Relaxed surfaces of Sr4Sb2O (I4/mmm)

Miller indices refer to the conventional cell with roughly a = 5.0 Å, c = 17.4 Å. A slab's termination, or an adsorbate's site, needn't be the most stable one. Unless it was free, the lattice is the bulk crystal's, which may come from another functional.

A (001) slab (2 O, 4 Sb and 8 Sr atoms), relaxed in r2SCAN:
14
Lattice="4.979 0 0 0 4.979 0 0 0 29.8793" pbc="T T F"
Sr 0 0 7.776
Sb 2.49 2.49 8.152
O 0 0 10.357
Sr 2.49 0 10.519
Sr 0 2.49 10.519
Sb 2.49 2.49 12.973
Sr 0 0 13.57
Sr 2.49 2.49 16.31
Sb 0 0 16.906
Sr 2.49 0 19.36
Sr 0 2.49 19.36
O 2.49 2.49 19.523
Sb 0 0 21.728
Sr 2.49 2.49 22.104
